Relaxed structures: Pt(111) on Li2SiO3(100) (lithium metasilicate structure)

The metal film is strained to fit the substrate, and the learned potential PET-MAD placed it. DFT then relaxed the substrate's upper half and the film's two nearest planes, with the rest of the film rigid.

The substrate's slab alone (32 Li, 48 O and 16 Si atoms), relaxed in r2SCAN+rVV10:
96
Lattice="-5.3394 4.6505 0 -10.6788 -9.3009 0 0 0 28.1906" pbc="T T F"
Li -9.877 -6.996 5.5
Li -11.48 -4.67 5.5
Li -6.14 -4.67 5.5
Li -9.877 -2.345 5.5
Li -4.538 -2.345 5.5
Li -6.14 -0.02 5.5
Li -0.801 -0.02 5.5
Li -4.538 2.305 5.5
O -11.666 -6.538 5.651
O -15.03 -4.212 5.651
O -9.691 -4.212 5.651
O -11.666 -1.887 5.651
O -6.327 -1.887 5.651
O -9.691 0.438 5.651
O -4.352 0.438 5.651
O -6.327 2.763 5.651
Si -12.421 -6.943 6.988
O -13.973 -6.275 6.983
O -8.633 -6.275 6.983
Si -14.276 -4.618 6.988
Si -8.936 -4.618 6.988
O -12.724 -3.95 6.983
O -7.385 -3.95 6.983
Si -12.421 -2.292 6.988
Si -7.082 -2.292 6.988
O -8.633 -1.625 6.983
O -3.294 -1.625 6.983
Si -8.936 0.033 6.988
Si -3.597 0.033 6.988
O -7.385 0.701 6.983
O -2.046 0.701 6.983
Si -7.082 2.358 6.988
O -11.69 -6.565 8.359
O -15.007 -4.24 8.359
O -9.667 -4.24 8.359
O -11.69 -1.914 8.359
O -6.351 -1.914 8.359
O -9.667 0.411 8.359
O -4.328 0.411 8.359
O -6.351 2.736 8.359
Li -9.841 -6.97 8.622
Li -11.517 -4.645 8.622
Li -6.178 -4.645 8.622
Li -9.841 -2.32 8.622
Li -4.501 -2.32 8.622
Li -6.178 0.006 8.622
Li -0.838 0.005 8.622
Li -4.501 2.331 8.622
Li -12.514 -6.966 10.038
Li -14.182 -4.641 10.038
Li -8.843 -4.641 10.038
Li -12.514 -2.316 10.038
Li -7.175 -2.316 10.038
Li -8.843 0.009 10.038
Li -3.503 0.009 10.038
Li -7.175 2.335 10.038
O -9.036 -6.566 10.306
O -12.32 -4.241 10.306
O -6.98 -4.241 10.306
O -9.036 -1.916 10.306
O -3.697 -1.916 10.306
O -6.98 0.409 10.306
O -1.641 0.409 10.306
O -3.697 2.734 10.306
O -10.051 -8.601 11.694
Si -9.755 -6.943 11.683
O -11.306 -6.276 11.694
Si -11.602 -4.618 11.683
Si -6.263 -4.618 11.683
O -10.051 -3.951 11.694
O -4.712 -3.951 11.694
Si -9.755 -2.293 11.683
Si -4.416 -2.292 11.683
O -11.306 -1.626 11.694
O -5.966 -1.625 11.694
Si -6.263 0.033 11.683
Si -0.923 0.033 11.683
O -4.712 0.7 11.694
Si -4.416 2.358 11.683
O -5.966 3.025 11.694
O -8.995 -6.534 13.017
O -12.363 -4.209 13.016
O -7.023 -4.209 13.017
O -8.995 -1.884 13.017
O -3.656 -1.884 13.017
O -7.023 0.441 13.017
O -1.684 0.441 13.017
O -3.656 2.767 13.017
Li -12.548 -6.993 13.17
Li -14.149 -4.668 13.17
Li -8.81 -4.668 13.17
Li -12.548 -2.343 13.17
Li -7.208 -2.343 13.17
Li -8.81 -0.018 13.17
Li -3.47 -0.018 13.17
Li -7.209 2.308 13.17

The strained film alone (60 Pt atoms), relaxed in r2SCAN+rVV10:
60
Lattice="-5.3394 4.6505 0 -10.6788 -9.3009 0 0 0 28.1906" pbc="T T F"
Pt -10.284 -6.371 15.389
Pt -12.775 -5.441 15.389
Pt -15.267 -4.511 15.389
Pt -8.148 -4.511 15.389
Pt -10.64 -3.581 15.389
Pt -13.131 -2.651 15.389
Pt -6.012 -2.651 15.389
Pt -8.504 -1.721 15.389
Pt -10.996 -0.791 15.389
Pt -3.876 -0.791 15.389
Pt -6.368 0.139 15.389
Pt -8.86 1.069 15.389
Pt -1.741 1.069 15.389
Pt -4.232 1.999 15.389
Pt -6.724 2.93 15.389
Pt -10.876 -7.875 17.662
Pt -13.368 -6.945 17.662
Pt -8.74 -6.015 17.662
Pt -11.232 -5.085 17.662
Pt -13.724 -4.155 17.662
Pt -6.605 -4.155 17.662
Pt -9.096 -3.225 17.662
Pt -11.588 -2.295 17.662
Pt -4.469 -2.295 17.662
Pt -6.961 -1.365 17.662
Pt -9.452 -0.434 17.662
Pt -2.333 -0.434 17.662
Pt -4.825 0.496 17.662
Pt -7.317 1.426 17.662
Pt -5.181 3.286 17.662
Pt -9.331 -7.541 19.908
Pt -11.823 -6.611 19.908
Pt -14.315 -5.681 19.908
Pt -7.196 -5.681 19.908
Pt -9.687 -4.751 19.908
Pt -12.179 -3.821 19.908
Pt -5.06 -3.821 19.908
Pt -7.552 -2.891 19.908
Pt -10.043 -1.961 19.908
Pt -2.924 -1.961 19.908
Pt -5.416 -1.031 19.908
Pt -7.907 -0.101 19.908
Pt -0.788 -0.101 19.908
Pt -3.28 0.829 19.908
Pt -5.772 1.76 19.908
Pt -10.281 -6.301 22.175
Pt -12.772 -5.371 22.175
Pt -15.264 -4.441 22.175
Pt -8.145 -4.441 22.175
Pt -10.636 -3.511 22.175
Pt -13.128 -2.581 22.175
Pt -6.009 -2.581 22.175
Pt -8.501 -1.651 22.175
Pt -10.993 -0.721 22.175
Pt -3.873 -0.721 22.175
Pt -6.365 0.209 22.175
Pt -8.857 1.139 22.175
Pt -1.737 1.139 22.175
Pt -4.229 2.07 22.175
Pt -6.721 3 22.175
